Relaxed structures: amorphous La51Ta28Ti21 oxide

A learned potential made each cell by melting and quenching, and DFT then relaxed it at 0 K.

A cell of the glass, with its volume free (La18O66Ta10Ti7), relaxed in r2SCAN+rVV10:
101
Lattice="11.3013 0 0 0 11.3013 0 0 0 11.3013" pbc="T T T"
O 9.59 5.802 0.317
Ta 10.373 10.469 0.35
O 6.733 1.344 0.511
O 3.233 1.938 0.473
La 2.587 10.982 0.667
Ta 7.803 5.765 0.792
O 1.89 5.946 0.855
La 0.036 7.314 1.065
La 6.509 10.303 1.052
O 4.513 5.453 1.356
Ta 3.342 7.021 1.406
O 2.21 8.652 1.457
O 10.469 0.605 1.595
La 5.24 2.888 1.64
O 10.915 3.613 1.6
O 7.365 7.325 1.726
La 8.881 2.229 1.903
O 7.488 4.284 1.871
O 10.553 9.338 1.86
O 4.96 8.363 2.194
O 4.867 0.631 2.617
O 2.028 11.168 3.061
O 2.056 4.226 3.232
O 10.963 6.121 3.164
Ta 0.154 4.299 3.284
O 3.049 6.894 3.309
Ti 6.262 7.556 3.343
O 6.926 2.115 3.354
O 7.016 10.492 3.45
O 4.512 3.52 3.721
Ti 3.662 5.16 3.819
La 11.088 10.911 3.758
O 9.58 3.612 3.929
La 3.304 9.311 3.888
O 0.466 2.187 3.986
O 5.655 6.013 4.034
Ta 6.031 0.644 4.194
La 2.828 1.838 4.245
O 7.95 7.911 4.278
O 9.202 1.053 4.408
La 7.221 4.051 4.82
O 5.554 8.622 4.789
O 0.608 8.978 4.907
O 4.353 11.278 5.004
O 0.162 4.426 5.324
La 10.067 7.041 5.29
Ti 7.303 9.249 5.433
Ta 10.534 2.586 5.477
O 3.278 5.307 5.503
O 5.583 2.186 5.73
O 9.16 9.832 5.879
O 10.934 0.676 6.015
O 8.606 5.566 6.036
O 2.989 8.199 6.015
O 6.988 11.189 5.961
Ti 8.917 0.357 6.122
O 8.841 2.5 6.481
O 2.939 2.707 6.455
Ti 1.476 9.021 6.499
La 4.858 6.987 6.555
O 2.142 10.735 6.571
O 6.007 4.756 6.675
Ti 4.649 3.413 6.909
O 7.038 8.474 7.007
O 0.534 7.094 7.063
La 1.59 4.702 7.236
La 4.51 0.174 7.346
O 11.233 2.808 7.313
O 3.782 4.949 7.906
O 9.31 0.531 8.062
La 7.776 5.643 8.188
O 9.339 7.536 8.22
O 4.429 9.326 8.204
O 0.54 9.389 8.211
La 0.733 0.526 8.265
O 4.834 2.328 8.399
O 7.461 3.128 8.514
Ta 9.445 2.636 8.585
O 5.507 6.951 8.836
Ta 11.099 7.717 8.814
La 8.265 9.764 8.802
O 9.807 4.468 8.873
O 6.514 0.284 9.113
O 2.912 0.688 9.302
O 10.957 2.158 9.726
O 2.333 3.614 9.672
O 0.659 6.356 9.754
Ta 5.006 8.631 9.808
Ta 6.733 1.96 9.91
Ti 3.467 2.255 9.984
La 4.425 5.304 10.074
O 6.798 8.824 10.343
O 8.597 2.273 10.424
O 10.464 8.698 10.446
O 6.88 5.446 10.534
O 5.252 3.098 10.58
La 0.22 4.144 10.718
O 0.618 10.935 10.69
O 3.826 7.483 10.8
O 4.561 10.078 11.065
O 8.622 10.678 11.067

A cell of the glass, with its volume free (La18O66Ta10Ti7), relaxed in r2SCAN+rVV10:
101
Lattice="11.3855 0 0 0 11.3855 0 0 0 11.3855" pbc="T T T"
O 1.729 2.59 0.055
O 9.127 10.205 0.268
La 11.11 6.2 0.383
O 9.173 7.273 0.621
O 4.062 0.116 0.735
O 6.136 5.783 0.94
O 10.349 1.339 1.229
O 8.22 4.085 1.313
O 5.956 2.075 1.511
Ti 9.811 3.228 1.465
La 4.49 7.565 1.566
La 1.723 11.316 1.748
La 6.74 11.283 1.679
O 3.945 3.614 1.929
O 2.08 6.248 1.959
O 10.944 4.362 2.186
Ti 7.187 5.207 2.327
La 9.281 8.794 2.387
O 5.766 9.276 2.39
O 11.275 7.611 2.501
La 1.817 3.794 2.643
O 2.451 9.212 2.675
O 11.16 10.421 2.837
O 7.559 6.903 3.048
O 3.166 1.546 3.096
Ta 4.946 2.354 3.137
O 8.602 11.025 3.087
O 9.257 2.319 3.204
Ta 1.622 7.577 3.186
O 0.595 1.492 3.403
O 6.08 4.205 3.541
Ta 10.245 0.521 3.554
O 5.61 0.622 3.734
O 3.682 7.253 3.911
O 8.584 4.995 4.019
La 4.923 9.541 4.531
Ti 8.972 3.35 4.683
O 9.129 8.36 4.812
O 1.897 3.894 4.973
Ta 8.072 6.818 4.976
O 1.363 6.92 4.971
O 4.667 2.714 5.098
La 2.175 1.626 5.296
O 6.448 7.669 5.337
O 10.103 0.251 5.409
O 7.448 2.703 5.419
O 10.483 3.11 5.63
Ta 6.013 4.186 5.637
Ti 3.216 6.72 5.689
O 4.483 5.299 5.896
O 6.557 10.264 6.085
O 3.616 11.071 6.064
O 9.684 6.069 6.177
La 0.371 5.021 6.329
O 7.275 5.431 6.328
O 3.79 8.174 6.45
La 5.816 1.014 6.569
La 8.771 9.924 6.63
O 1.165 0.432 7.176
O 2.288 5.956 7.299
O 5.86 3.403 7.368
La 10.41 1.61 7.514
O 3.514 1.727 7.559
O 8.191 7.661 7.586
La 5.858 8.24 7.718
O 8.037 0.972 7.937
La 3.638 4.064 7.944
Ta 2.847 11.255 7.867
O 9.23 3.887 8.028
Ta 8.836 5.792 7.952
O 0.939 3.267 8.21
O 4.506 10.147 8.532
O 4.677 6.264 8.608
O 1.854 9.581 8.558
O 7.448 9.878 8.651
O 10.235 10.136 8.862
O 10.065 6.38 9.178
O 7.379 5.486 9.272
O 5.8 1.201 9.419
La 7.476 3.115 9.411
La 2.481 7.226 9.376
Ti 7.234 0.089 9.506
Ti 0.415 9.763 9.683
O 3.024 0.405 9.778
O 10.839 1.622 9.806
O 5.256 3.981 10.011
Ta 0.566 3.28 10.12
La 8.646 8.343 10.091
O 1.297 5.078 10.182
O 6.289 7.709 10.215
Ta 5.594 5.946 10.288
O 0.432 8.12 10.394
Ta 4.343 10.481 10.499
O 8.289 1.104 10.681
O 6.224 10.415 10.875
O 3.879 6.296 11.044
Ti 10.043 0.345 11.141
O 10.369 3.86 11.078
O 3.491 8.946 11.054
O 0.428 10.885 11.145
La 4.162 2.381 11.29

A cell of the glass, with its volume free (La17O64Ta9Ti8), relaxed in r2SCAN+rVV10:
98
Lattice="11.1549 0 0 0 11.1549 0 0 0 11.1549" pbc="T T T"
O 8.641 2.123 0.29
O 3.349 4.108 0.394
Ta 8.807 4.134 0.575
La 0.968 5.158 0.708
La 4.835 10.88 0.834
Ta 8.444 0.175 1.019
La 0.323 1.502 1.018
O 5.721 6.115 1.243
La 7.82 7.496 1.321
O 5.079 2.116 1.418
O 10.5 3.592 1.514
Ta 4.316 7.436 1.511
Ti 1.408 8.855 1.505
O 2.31 6.934 1.558
O 3.296 9.233 1.586
O 8.774 9.556 1.641
O 5.782 8.718 1.667
O 2.54 1.77 1.85
Ti 3.602 3.182 1.987
O 8.224 5.098 2.058
O 0.832 10.507 2.112
O 6.917 0.451 2.209
O 9.602 0.824 2.429
O 0.11 7.882 2.379
O 2.219 4.325 3.033
Ta 5.84 1.708 3.282
O 7.253 2.957 3.294
O 4.499 0.159 3.356
O 4.235 6.957 3.355
O 0.544 2.144 3.61
O 4.71 3.325 3.558
La 10.175 9.612 3.611
La 9.472 3.009 3.767
La 6.298 5.251 3.762
La 2.165 0.342 3.916
La 1.857 6.721 4.02
O 10.933 5.067 4.181
O 8.594 7.388 4.281
O 2.126 9.145 4.265
Ta 1.489 3.513 4.672
La 4.516 9.199 4.684
O 8.337 10.053 5.014
O 6.072 1.291 5.21
O 2.786 2.293 5.183
Ti 9.894 6.215 5.16
O 8.37 4.765 5.262
O 6.028 7.361 5.325
O 11.083 7.616 5.294
O 0.216 10.984 5.53
O 8.916 1.425 5.604
Ti 7.59 8.404 5.643
O 5.28 4.938 5.783
O 1.872 4.887 5.924
Ti 7.351 0.216 6.042
O 3.24 7.442 5.996
O 0.099 2.843 6.09
O 6.264 9.766 6.261
Ti 10.506 1.172 6.413
O 3.307 10.381 6.634
La 1.292 9.057 6.655
La 4.524 2.942 6.803
Ta 4.655 6.473 6.769
O 10.065 5.679 6.976
Ta 8.309 4.332 7.2
O 8.303 8.127 7.203
O 6.901 3.099 7.346
O 7.612 0.264 7.797
La 0.692 4.221 8.048
O 3.969 5.273 8.039
O 4.808 0.903 8.128
O 5.529 7.425 8.11
O 10.311 0.747 8.151
O 2.567 2.781 8.225
O 7.589 5.649 8.237
O 9.499 3.464 8.351
O 2.666 8.579 8.496
O 10.636 9.071 8.487
Ta 3.496 10.791 8.53
O 1.544 10.955 8.748
La 6.734 9.38 8.786
La 9.54 7.009 8.974
Ti 10.973 10.624 9.276
La 7.1 1.995 9.452
O 4.924 3.221 9.545
O 1.139 6.23 9.549
O 4.607 9.846 9.717
La 5.606 5.62 9.863
Ti 2.274 7.644 9.91
Ta 3.141 2.736 10.015
O 7.727 7.741 10.254
O 3.238 0.908 10.36
O 1.218 3.223 10.421
O 7.334 4.192 10.566
O 3.896 7.152 10.7
O 7.081 11.057 10.738
O 1.155 8.819 10.845
O 9.835 5.509 10.912
O 10.121 11.064 10.881

A cell of the glass, with its volume free (La18O66Ta10Ti7), relaxed in r2SCAN+rVV10:
101
Lattice="11.3433 0 0 0 11.3433 0 0 0 11.3433" pbc="T T T"
La 8.677 5.46 0.133
O 5.277 10.731 0.176
La 7.467 0.569 0.524
O 1.682 6.386 0.488
O 2.797 0.137 0.799
O 10.947 4.029 0.76
O 8.268 8.342 0.8
Ta 3.735 9.819 0.881
O 8.691 2.533 1.046
O 4.181 3.037 0.988
Ti 0.389 7.486 1.142
O 6.433 4.949 1.289
O 5.106 8.208 1.268
La 0.289 11.153 1.333
Ti 5.209 6.408 1.627
O 1.99 8.895 1.686
O 10.807 8.943 2.026
O 9.146 10.984 1.982
La 1.582 4.574 2.057
Ti 9.819 3.019 2.301
O 3.734 5.571 2.261
O 8.953 4.801 2.44
Ta 8.914 9.047 2.424
O 11.322 1.928 2.494
O 11.31 6.356 2.53
O 6.431 1.508 2.675
La 4.155 1.323 2.83
O 4.02 10.189 2.905
O 7.236 9.679 3.195
La 6.907 3.894 3.402
O 5.81 6.498 3.442
O 8.823 7.341 3.359
O 2.355 2.672 3.499
Ti 2.403 9.214 3.478
O 1.438 10.895 3.636
O 3.535 7.82 3.813
O 8.819 2.494 3.856
O 11.06 4.048 3.933
Ta 9.836 5.856 3.943
Ta 3.962 5.867 4.22
La 8.057 0.33 4.269
Ti 0.779 2.43 4.265
O 2.169 5.403 4.366
La 5.628 8.813 4.478
O 9.78 9.855 4.464
O 4.894 4.295 4.706
O 1.136 8.667 4.745
O 11.122 0.955 4.978
O 8.512 4.969 5.06
Ta 0.132 10.385 5.058
O 4.81 1.583 5.218
O 10.362 6.742 5.526
O 6.372 10.767 5.839
O 3.656 10.179 5.861
O 4.102 6.769 5.971
O 1.02 2.946 6.066
La 9.76 2.825 6.157
La 1.233 6.648 6.223
Ta 4.685 0.227 6.537
O 8.86 0.747 6.542
O 6.835 7.858 6.634
La 4.486 3.494 6.943
O 0.589 10.27 6.866
Ti 5.44 6.872 7.215
La 8.605 6.117 7.277
O 11.048 4.959 7.367
O 6.123 5.277 7.44
O 2.506 4.815 7.508
O 3.545 1.419 7.585
O 8.301 3.765 7.617
Ti 0.977 3.785 7.736
O 6.248 2.008 7.916
La 7.632 10.785 7.899
La 2.767 9.44 8.183
O 1.659 7.49 8.289
O 11.118 2.391 8.432
O 9.561 9.226 8.413
O 5.095 10.719 8.352
O 4.595 7.55 8.659
La 11.088 0.024 8.823
Ta 7.52 2.821 9.082
O 1.967 11.188 9.342
O 8.455 1.223 9.511
O 4.128 3.734 9.598
O 8.16 7.135 9.641
La 2.739 6.048 9.724
O 1.216 4.051 9.775
La 3.881 1.081 9.926
O 9.344 3.841 9.929
O 6.932 4.445 10.052
Ta 9.301 8.715 10.207
O 7.739 9.908 10.199
Ta 11.014 3.123 10.379
La 5.921 8.408 10.366
O 3.416 8.928 10.596
O 6.145 2.191 10.653
O 10.62 9.993 10.767
O 11.28 1.379 10.935
Ta 5.273 3.968 11.078
O 4.782 5.96 11.094
O 10.476 7.259 11.125

A cell of the glass, with its volume free (La18O66Ta10Ti7), relaxed in r2SCAN+rVV10:
101
Lattice="11.3731 0 0 0 11.3731 0 0 0 11.3731" pbc="T T T"
La 6.691 8.529 0.009
O 1.437 7.838 0.295
Ta 5.017 0.308 0.429
O 6.181 5.969 0.399
La 8.704 4.993 0.53
O 5.031 2.307 0.582
La 1.876 10.417 0.717
O 4.104 7.597 0.843
O 1.156 1.334 1.254
O 10.204 6.724 1.465
O 6.623 0.624 1.589
O 10.554 3.787 1.642
O 8.564 8.886 1.579
O 9.891 1.013 1.84
O 4.089 10.797 1.774
Ta 5.017 6.274 1.946
O 3.301 5.459 2.045
Ta 6.213 2.525 2.133
O 0.039 9.65 2.137
Ti 11.226 2.216 2.246
O 7.933 3.178 2.158
O 5.518 4.294 2.232
La 0.892 5.769 2.158
O 6.058 7.981 2.347
Ti 9.013 7.521 2.823
O 8.177 5.953 2.856
O 1.542 3.489 2.962
La 8.386 11.037 3.093
O 5.295 2.06 3.732
La 3.775 4.033 3.929
Ti 0.069 9.431 3.885
O 5.246 6.184 3.997
O 10.577 7.68 4.034
O 10.804 2.217 4.112
O 1.784 6.954 4.133
O 8.091 8.61 4.091
O 6.19 10.399 4.141
La 8.962 4.001 4.165
Ta 6.161 8.525 4.187
O 11.164 4.894 4.398
La 3.809 11.235 4.383
O 4.199 8.796 4.509
O 1.754 9.776 4.506
O 10.278 10.614 4.551
O 8.162 1.584 4.733
O 2.441 1.901 4.829
Ta 1.025 3.132 4.892
Ti 11.274 6.513 5.377
Ta 2.634 8.052 5.429
O 7.349 4.858 5.622
O 2.052 4.526 5.665
Ti 5.864 5.734 5.858
O 6.342 7.654 5.92
O 4.851 4.13 6.014
La 6.323 2.045 6.088
La 9.829 0.881 6.275
O 3.751 6.793 6.347
O 4.721 0.429 6.368
O 9.941 6.17 6.433
O 0.918 7.713 6.436
O 0.178 2.564 6.559
O 3.005 9.335 6.983
O 8.293 2.906 7.475
O 7.68 0.217 7.553
O 9.983 9.893 7.613
La 3.235 4.78 7.718
La 4.996 8.31 7.778
O 5.785 5.901 7.928
O 1.513 0.359 7.997
O 0.906 4.371 8.338
La 0.959 9.3 8.331
Ta 0.821 2.117 8.379
La 8.664 6.38 8.381
O 7.341 8.62 8.399
La 3.828 0.424 8.464
O 10.443 1.264 8.53
Ta 8.389 10.16 8.493
O 5.745 2.154 8.591
O 2.779 2.54 8.649
Ta 7.404 2.818 9.085
O 2.228 6.673 9.19
O 10.952 7.356 9.216
Ta 0.46 5.635 9.641
O 7.269 4.613 9.72
O 10.049 4.988 9.888
Ti 5.602 5.651 9.904
O 4.974 7.402 9.882
O 2.944 9.319 9.957
O 4.188 4.662 10.06
O 0.629 2.393 10.241
O 8.712 10.303 10.334
O 5.674 10.593 10.436
O 0.235 10.334 10.489
O 8.194 2.048 10.55
O 8.338 7.166 10.574
Ti 2.955 7.661 10.673
O 3.364 0.709 10.869
La 10.24 0.905 10.86
O 1.245 5.028 11.229
La 2.622 2.998 11.271
La 10.325 8.508 11.329

A cell of the glass, with its volume free (La17O64Ta9Ti8), relaxed in r2SCAN+rVV10:
98
Lattice="11.2998 0 0 0 11.2998 0 0 0 11.2998" pbc="T T T"
Ta 1.236 5.192 0.111
Ta 7.484 3.462 0.198
La 9.047 6.509 0.411
Ti 0.476 8.868 0.518
O 2.332 1.072 0.572
O 6.949 5.274 0.622
O 0.87 3.358 0.706
O 9.939 8.911 0.788
Ta 0.47 1.209 0.942
La 3.64 2.91 0.889
O 4.811 7.954 1.07
O 7.605 8.264 1.486
O 0.623 10.678 1.521
O 1.824 8.338 1.718
La 3.369 10.38 1.792
O 4.915 1.097 1.9
O 7.398 2.652 1.851
O 1.479 5.713 1.985
O 8.73 10.957 2.153
Ti 8.978 9.287 2.444
O 9.508 5.503 2.459
Ta 5.979 8.143 2.496
O 11.048 1.737 2.554
O 5.186 3.744 2.909
La 0.139 4.086 3.198
Ta 5.794 2.015 3.3
O 2.662 3.328 3.274
O 6.043 6.522 3.3
O 5.126 9.685 3.257
Ta 1.83 7.281 3.409
O 10.42 9.044 3.542
La 7.623 4.787 3.604
O 2.419 0.415 3.827
O 7.713 8.732 3.977
La 0.137 11.117 4.014
O 3.3 6.289 4.088
O 0.397 6.514 4.298
O 2.191 8.883 4.318
O 7.299 2.347 4.445
Ti 4.019 4.606 4.393
O 4.559 1.7 4.655
Ti 2.558 2.124 4.737
O 9.758 3.72 4.763
O 0.716 2.141 4.985
O 5.499 4.847 5.357
La 9.824 7.637 5.362
Ta 6.944 9.382 5.6
La 3.739 10.573 5.575
O 3.005 3.888 5.724
O 5.282 8.575 5.719
O 8.316 5.66 5.757
O 8.837 10.5 5.825
O 6.223 11.083 5.812
O 0.39 11.095 6.397
La 7.789 1.448 6.451
Ta 9.851 4.511 6.451
O 2.547 1.344 6.588
Ti 0.604 1.592 6.866
O 10.612 6.134 6.967
O 7.718 8.341 6.987
O 0.095 3.526 7.121
O 10.698 8.834 7.115
La 3.815 7.389 7.16
Ti 9.98 10.51 7.265
O 9.968 1.214 7.445
La 6.554 4.859 7.411
O 2.838 9.506 7.403
O 8.662 3.677 7.66
O 2.047 6.21 7.767
O 6.14 2.4 7.877
La 2.533 4.02 8.166
O 4.566 5.331 8.417
O 4.991 11.175 8.55
O 1.05 1.756 8.703
La 0.365 7.399 8.703
O 8.913 10.279 8.733
Ti 7.928 8.119 8.88
La 2.448 11.155 9.039
O 7.108 6.475 9.1
O 4.772 8.213 9.152
La 10.271 2.855 9.372
Ta 5.625 1.625 9.518
O 9.453 7.566 9.558
O 3.788 2.019 9.692
O 0.522 4.787 9.677
Ti 5.264 9.866 9.858
O 7.783 2.045 10.12
O 7.032 9.052 10.188
O 0.93 9.455 10.214
La 5.17 6.345 10.533
O 6.154 0.177 10.728
O 5.654 3.291 10.751
O 3.774 10.168 10.806
O 10.481 1.024 10.915
O 3.03 5.046 10.952
La 8.43 10.957 10.958
O 9.208 4.164 11.068
O 0.337 6.946 11.228
